Relaxed structures: AuSr on amorphous Al2O3

The learned potential PET-MAD made the oxide and the electrode by melting and quenching. DFT then relaxed the atoms toward forces of 0.1 eV/Å.

A periodic stack of oxide and electrode (Al58Au17O87Sr16), relaxed in r2SCAN:
178
Lattice="10.5 0 0 0 10.5 0 0 0 26.0117" pbc="T T T"
Al 2.64 6.159 0.144
O 6.036 3.495 0.372
O 3.368 4.38 0.53
O 8.846 4.794 0.49
Al 0.269 0.748 0.595
O 6.098 5.985 0.636
O 3.888 1.491 0.694
Al 5.639 1.802 0.652
Al 2.719 2.807 0.919
O 1.591 10.044 0.906
Al 3.427 10.244 0.893
O 0.963 6.183 1.028
Al 0.911 8.12 1.097
Al 7.158 4.667 1.159
Al 5.566 7.688 1.202
O 3.833 7.001 1.348
O 9.589 8.3 1.36
Al 10 5.506 1.674
O 4.834 9.526 1.731
O 10.159 1.391 2.144
O 6.114 1.361 2.303
O 2.297 2.672 2.634
O 6.511 7.866 2.73
O 1.697 8.072 2.734
O 7.317 4.098 2.838
O 0.096 4.317 2.828
O 8.844 6.357 2.787
O 8.034 9.958 2.892
Al 6.182 10.054 2.898
Al 3.126 6.961 2.969
Al 8.34 8.144 3.045
Al 0.55 2.634 3.098
Al 6.459 2.645 3.468
O 2.539 5.385 3.452
Al 9.24 0.668 3.614
Al 3.111 3.749 3.857
Al 8.122 5.295 4.038
O 7.827 1.823 4.304
O 4.815 3.103 4.284
Al 0.812 5.221 4.347
O 4.162 7.403 4.29
Al 1.08 8.59 4.29
O 10.19 9.722 4.458
O 0.037 1.816 4.56
Al 5.975 7.56 4.588
O 5.775 9.708 4.577
O 7.904 7.867 4.827
O 6.584 5.681 4.851
O 1.703 3.743 5.005
O 9.572 4.976 5.035
O 0.815 6.949 5.023
O 2.441 9.284 5.139
Al 1.079 2.297 6.012
Al 3.671 8.055 6.025
O 3.112 1.849 6.098
Al 7.753 1.967 6.081
Al 4.737 2.608 6.08
Al 2.734 0.113 6.27
Al 5.8 9.988 6.329
Al 10.091 10.159 6.261
O 6.039 1.382 6.405
O 7.86 3.704 6.535
Al 6.585 5.088 6.547
Al 8.037 7.924 6.604
O 1.074 0.518 6.703
O 8.843 0.78 6.693
Al 9.525 4.467 6.744
Al 0.643 7.148 6.857
O 9.836 8.479 6.905
O 5.199 4.043 7
O 4.119 9.772 6.962
O 0.133 3.173 7.177
O 2.325 7.569 7.204
O 7.596 6.342 7.336
O 7.111 9.273 7.256
O 10.382 5.771 7.599
Sr 8.054 0.31 9.045
Sr 0.624 4.116 9.416
Sr 5.091 3.694 9.519
Sr 3.13 8.187 9.462
Sr 7.961 6.556 9.87
Au 8.149 3.346 10.395
Au 5.825 9.163 10.791
Au 0.586 7.132 11.056
Au 5.043 6.352 11.257
Au 0.853 9.933 11.3
Au 6.336 1.441 11.431
Au 8.643 9.258 11.623
Au 9.686 4.919 12.18
Sr 3.337 1.006 12.714
Sr 9.614 1.732 12.826
Sr 2.422 5.33 12.978
Sr 6.585 4.164 13.314
Sr 6.123 9.053 13.759
Au 3.099 8.273 14.236
Sr 0.006 8.546 14.197
Au 10.161 5.496 14.895
Au 5.085 6.354 14.894
Au 3.626 3.323 15.183
Au 5.891 1.419 15.369
Au 8.517 3.025 15.674
Au 7.992 9.886 15.845
Au 10.368 0.809 15.941
Au 6.093 4.17 16.395
Sr 3.1 10.431 16.58
Sr 2.719 6.409 16.803
Sr 7.799 6.816 16.872
Sr 0.739 3.542 17.088
Sr 7.567 1.469 18.316
O 3.514 8.126 18.288
Al 0.259 0.508 18.419
O 1.824 10.248 18.63
O 0.139 2.205 19.065
O 1.566 5.23 19.063
Al 0.442 6.67 19.089
O 6.465 7.158 19.081
O 9.409 10.156 19.204
Al 4.749 7.448 19.335
O 6.143 2.994 19.725
O 4.301 5.629 19.663
Al 2.585 9.071 19.668
O 9.315 7.141 19.979
Al 5.61 4.571 20.246
Al 2.737 4.862 20.317
O 1.587 7.66 20.311
Al 7.563 6.953 20.417
Al 9.321 8.928 20.394
O 4.326 8.74 20.533
Al 0.452 2.89 20.644
O 2.265 3.164 20.798
O 7.141 0.79 21.048
O 6.854 5.517 21.244
O 7.691 8.549 21.23
Al 5.898 2.166 21.28
O 10.364 4.397 21.296
O 2.319 10.164 21.254
O 10.153 1.588 21.695
O 4.695 3.79 21.666
O 4.474 1.162 21.824
O 2.878 5.697 21.938
O 10.174 9.372 21.853
Al 3.986 9.769 21.949
Al 2.069 7.26 21.978
Al 8.448 1.618 22.111
Al 3.228 2.428 22.134
Al 7.045 9.872 22.154
Al 0.918 0.202 22.26
O 7.259 2.926 22.32
Al 7.101 4.624 22.821
Al 10.319 5.244 22.769
O 0.52 6.901 22.844
O 3.108 8.366 22.92
O 1.82 1.582 23.02
O 5.576 9.57 23.075
Al 4.002 4.945 23.184
O 8.106 0.294 23.297
Al 10.255 8.46 23.386
O 8.658 5.107 23.524
O 3.156 3.453 23.677
O 5.717 4.815 23.899
O 0.989 9.694 23.88
Al 1.575 2.843 24.238
O 0.434 4.223 24.179
O 9.024 8.118 24.487
Al 2.476 8.922 24.458
O 3.715 5.937 24.716
O 8.765 2.53 24.77
Al 8.106 0.99 24.923
Al 9.28 4.13 24.904
Al 5.641 9.689 24.867
O 3.887 9.69 25.242
O 6.376 0.776 25.406
Al 4.997 4.918 25.624
O 1.899 7.781 25.619
O 9.217 0.043 25.919
O 1.312 2.189 25.925
O 6.668 8.64 25.952
Al 8.563 8.802 25.977

A periodic stack of oxide and electrode (Al58Au17O87Sr16), relaxed in r2SCAN:
178
Lattice="10.5 0 0 0 10.5 0 0 0 25.7857" pbc="T T T"
O 4.629 2.023 0.103
O 4.004 4.989 0.139
O 10.185 6.978 0.215
O 5.789 9.934 0.237
O 6.818 3.686 0.36
Al 5.79 8.242 0.461
Al 5.131 3.701 0.648
O 0.407 1.21 0.654
Al 0.71 2.973 0.673
O 7.538 7.819 0.837
Al 2.46 4.949 1.037
Al 5.672 0.876 1.116
O 0.575 9.106 1.266
Al 7.959 2.999 1.435
O 9.702 3.517 1.45
O 4.498 7.814 1.53
O 2.253 3.242 1.657
O 7.392 1.284 1.75
Al 0.323 7.452 1.968
Al 0.785 0.147 2.078
O 1.618 6.139 2.055
O 4.904 3.687 2.484
Al 7.686 7.338 2.545
O 4.719 0.999 2.624
O 9.249 6.493 2.598
O 2.308 0.595 2.795
Al 3.344 2.333 2.785
Al 9.5 4.722 2.813
O 7.84 4.035 2.928
Al 8.074 0.184 3.001
O 6.237 6.386 3.037
O 9.869 0.234 3.135
Al 4.613 7.25 3.144
Al 6.217 4.602 3.376
O 7.575 8.946 3.361
Al 3.768 10.303 3.543
O 0.433 4.585 3.849
Al 1.65 6.061 3.896
O 3.541 6.067 3.942
O 0.769 7.654 3.88
O 4.4 8.721 4.182
O 2.726 2.888 4.435
O 7.921 0.831 4.632
Al 9.904 0.44 4.939
Al 1.109 3.39 5.016
O 3.672 0.569 5.095
O 10.267 2.163 5.126
O 6.45 4.582 5.119
Al 7.607 8.801 5.213
Al 0.24 8.385 5.448
O 9.231 9.355 5.54
O 1.01 10.049 5.55
O 1.838 5.653 5.665
Al 3.609 5.716 5.748
O 7.516 7.176 5.684
Al 3.721 2.245 5.872
Al 4.744 8.673 6.048
Al 6.951 1.02 6.093
O 6.319 9.724 6.078
O 5.533 2.081 6.178
Al 2.508 0.025 6.338
Al 7.539 5.58 6.251
O 4.026 4.094 6.404
O 9.128 4.841 6.42
O 4.62 6.944 6.445
Al 9.474 3.082 6.492
Al 5.753 3.789 6.531
O 0.71 3.669 6.773
O 0.053 7.289 6.763
O 8.11 2.079 7.034
Al 0.53 5.572 7.002
O 3.506 9.328 7.098
O 2.692 1.569 7.157
O 6.629 4.807 7.637
Sr 9.471 8.112 8.864
Sr 1.847 2.929 8.961
Sr 4.916 6.07 9.025
Au 1.514 5.897 9.318
Sr 7.7 3.164 9.421
Sr 3.841 10.196 9.374
Au 0.683 0.327 10.402
Au 6.362 8.481 10.487
Au 4.758 2.505 10.708
Au 1.524 8.232 10.696
Au 7.763 6.116 10.895
Au 3.206 4.577 11.632
Au 9.505 1.863 11.925
Sr 0.019 4.937 12.114
Sr 6.583 0.435 12.423
Sr 3.833 7.551 12.662
Sr 9.976 8.903 13.001
Sr 2.334 1.46 13.053
Sr 6.309 4.468 13.161
Au 8.319 2.347 14.47
Au 3.219 4.02 14.493
Au 6.529 7.342 14.553
Au 9.068 6.193 14.697
Au 1.387 6.297 14.727
Au 2.257 9.222 14.793
Au 5.01 9.707 14.894
Au 7.98 10.038 15.301
Sr 5.517 2.155 16.276
Sr 4.112 6.198 16.336
Au 7.223 5.029 16.487
Sr 0.003 8.178 16.773
Sr 0.012 4.012 16.937
Sr 6.847 8.136 17.598
Al 7.555 3.768 18.595
O 9.067 2.854 18.691
O 2.042 4.874 18.742
O 3.997 7.382 18.689
O 1.249 7.715 18.823
O 6.159 2.497 18.921
O 5.654 9.828 18.868
Al 2.493 6.519 19.148
Al 6.404 0.781 19.545
O 1.067 2.127 19.455
Al 9.023 6.342 19.453
O 8.415 8.072 19.556
Al 4.319 8.92 19.58
O 2.824 9.984 19.565
O 10.418 10.245 19.604
Al 9.788 1.649 19.757
Al 1.27 9.132 19.794
O 8.107 0.573 19.902
O 3.461 2.511 19.907
Al 2.015 3.597 19.922
O 7.69 5.135 19.859
Al 2.411 1.101 20.156
Al 8.898 9.552 20.323
Al 5.083 2.955 20.526
O 5.012 4.812 20.639
O 2.592 6.368 20.945
O 5.399 0.974 20.966
O 9.915 6.327 21.097
O 4.549 8.318 21.269
O 6.804 3.054 21.38
Al 6.774 4.873 21.354
O 9.815 2.233 21.543
O 1.088 8.572 21.464
Al 4.356 6.273 21.564
O 1.664 0.68 21.723
O 1.796 3.59 21.747
Al 1.046 6.824 21.689
O 9.214 9.683 22.094
O 6.146 6.328 22.204
Al 8.298 2.729 22.293
O 4.607 2.936 22.457
Al 0.511 9.916 22.544
Al 5.712 1.574 22.591
Al 0.945 2.103 22.611
O 8.29 4.513 22.623
Al 9.312 5.901 22.738
Al 4.829 9.276 22.79
Al 3.16 3.752 22.935
O 7.444 1.315 23.16
O 3.694 5.472 23.17
O 6.619 9.039 23.166
O 0.511 6.125 23.28
O 4.6 0.43 23.446
Al 8.085 10.143 23.419
Al 6.725 7.28 23.514
O 0.129 0.883 23.682
O 3.823 8.253 23.819
O 8.431 7.036 23.864
O 2.408 2.462 23.958
O 0.869 8.986 24.069
Al 3.502 1.195 24.679
Al 3.999 6.414 24.67
Al 2.453 8.731 24.807
O 5.695 6.998 24.918
O 8.976 9.66 24.929
Al 0.839 6.149 24.991
Al 0.291 10.389 25.17
O 2.377 6.97 25.319
O 2.515 10.402 25.338
Al 8.854 7.939 25.404
O 1.164 4.534 25.615

A periodic stack of oxide and electrode (Al58Au17O87Sr16), relaxed in r2SCAN:
178
Lattice="10.5 0 0 0 10.5 0 0 0 26.9313" pbc="T T T"
Al 1.199 8.517 0.034
Al 3.355 1.551 0.241
O 4.255 3.072 0.17
O 7.655 9.974 0.161
Al 8.981 5.623 0.538
Al 1.75 5.865 0.55
O 5.319 7.842 0.451
O 4.709 0.269 0.624
Al 4.062 9.115 0.723
Al 5.819 3.517 0.832
O 8.415 3.908 0.781
Al 9.39 9.939 0.916
Al 6.412 0.364 1.051
O 6.796 2.067 1.119
O 7.859 6.759 1.061
O 9.514 1.154 1.19
O 0.089 5.487 1.168
O 2.081 7.454 1.368
O 0.817 9.791 1.385
Al 6.259 6.75 1.598
Al 0.87 1.323 1.667
O 5.413 5.107 1.719
Al 8.525 2.46 1.903
O 2.705 1.704 2.118
O 2.256 4.893 2.152
O 9.165 9.058 2.45
O 3.715 9.22 2.497
O 0.054 2.888 2.551
Al 0.542 4.605 2.668
Al 3.9 5.069 2.722
O 6.463 10.073 2.697
Al 2.672 7.844 2.949
Al 0.296 9.442 3.111
O 6.552 7.449 3.26
Al 7.666 8.873 3.339
O 0.567 0.609 3.477
O 7.856 2.267 3.509
O 3.906 6.686 3.462
Al 4.87 10.063 3.583
Al 3.307 2.314 3.674
O 4.198 3.889 3.986
O 1.283 8.237 3.961
O 4.772 1.283 4.06
O 10.235 4.909 4.142
Al 0.277 2.16 4.235
Al 5.249 7.286 4.478
Al 6.517 1.923 4.569
O 1.881 2.855 4.699
O 4.936 8.935 4.926
O 8.484 9.203 4.88
O 9.819 1.664 5.627
O 5.523 5.976 5.602
O 6.981 0.701 5.736
Al 4.837 4.301 5.68
O 1.826 6.006 5.672
Al 1.162 7.619 5.735
Al 8.66 0.313 5.784
O 6.224 3.214 5.756
Al 9.884 5.303 5.785
Al 1.983 4.289 5.985
O 9.953 7.08 6.089
O 8.217 5.061 6.348
Al 8.74 8.3 6.443
O 0.354 4.001 6.715
O 1.34 9.052 6.658
O 3.519 4.016 6.758
Al 6.813 6.083 6.875
O 7.197 7.753 7.035
Al 7.366 3.639 7.104
O 9.201 9.849 7.193
Sr 5.462 9.891 7.163
Al 10.198 2.411 7.255
O 8.545 2.617 7.824
O 6.258 4.776 7.912
Al 0.456 9.865 7.964
O 0.537 1.197 8.174
Sr 4.406 4.164 9.388
Au 5.271 0.857 9.931
Sr 8.4 1.301 9.9
Sr 1.905 0.795 10.484
Sr 0.506 7.369 10.637
Sr 5.947 8.312 11.052
Au 1.155 4.026 11.444
Au 3.108 6.014 11.752
Au 6.275 2.685 11.876
Au 9.256 9.612 11.993
Au 2.844 8.711 12.217
Au 5.773 5.418 12.304
Au 10.111 1.893 12.385
Au 4.64 0.289 12.612
Sr 8.6 4.615 13.425
Sr 3.517 3.424 13.677
Sr 7.352 0.758 14.304
Sr 0.775 9.665 14.419
Sr 4.842 7.802 14.667
Au 10.127 2.126 15.15
Au 4.245 0.463 15.377
Au 6.203 5.149 15.617
Au 3.565 5.374 16.135
Au 8.626 8.635 16.163
Au 1.715 7.359 16.343
Au 1.999 1.589 16.431
Au 7.906 3.174 16.395
Sr 0.793 4.388 17.041
Sr 4.889 2.876 17.538
Sr 9.427 0.802 17.94
Al 10.233 7.597 17.91
Sr 7.097 6.872 18.223
Sr 2.597 9.737 18.36
O 9.392 6.05 18.533
O 9.866 2.901 19.292
O 0.403 8.591 19.259
Al 9.78 4.673 19.57
O 1.028 4.978 19.561
O 4.013 3.875 19.844
O 2.395 1.136 20.174
O 8.478 0.748 20.305
O 7.791 8.258 20.288
O 6.235 6.041 20.589
Al 8.994 2.362 20.73
Al 2.947 2.727 20.674
O 8.535 4.2 20.873
Al 4.772 5.063 20.883
Al 1.879 5.476 20.942
Al 0.771 8.475 20.933
Al 8.396 9.698 21.09
O 2.482 8.986 21.167
Al 3.427 0.237 21.347
O 3.467 6.219 21.328
Al 6.773 7.68 21.613
Al 7.247 5.017 21.703
O 0.87 6.805 21.677
O 2.049 3.87 21.783
O 10.07 9.41 21.89
O 3.925 1.977 21.96
O 5.798 4.051 22.116
Al 3.477 7.875 22.213
O 5.208 8.092 22.295
O 7.237 9.468 22.44
O 9.167 2.138 22.536
O 7.57 6.414 22.741
Al 5.125 2.629 23.041
O 3.874 10.174 22.98
Al 5.622 9.749 23.167
Al 0.493 6.336 23.35
O 9.796 5.034 23.437
O 6.289 1.331 23.503
Al 2.366 3.805 23.533
Al 9.892 3.305 23.716
Al 10.249 9.44 23.673
Al 8.038 1.323 23.759
O 1.958 5.489 23.853
O 2.814 7.961 23.892
O 9.928 7.644 23.96
O 1.051 2.753 24.2
O 4.018 3.57 24.177
Al 8.507 6.505 24.264
O 1.155 10.246 24.372
O 8.81 10.313 24.4
Al 3.262 9.71 24.663
O 8.601 2.692 24.862
O 5.162 9.21 24.868
O 4.653 6.269 25.119
Al 2.787 6.553 25.063
Al 1.537 1.29 25.178
O 7.414 7.718 25.151
O 3.264 0.969 25.347
Al 5.653 7.654 25.546
Al 4.418 4.437 25.735
O 8.697 5.425 25.699
Al 8.309 9.14 25.68
Al 7.917 3.853 25.969
O 1.29 6.976 26.036
O 6.21 4.152 26.104
O 2.893 5.152 26.343
O 2.827 9.107 26.4
O 9.902 8.912 26.476
O 1.469 1.638 26.913
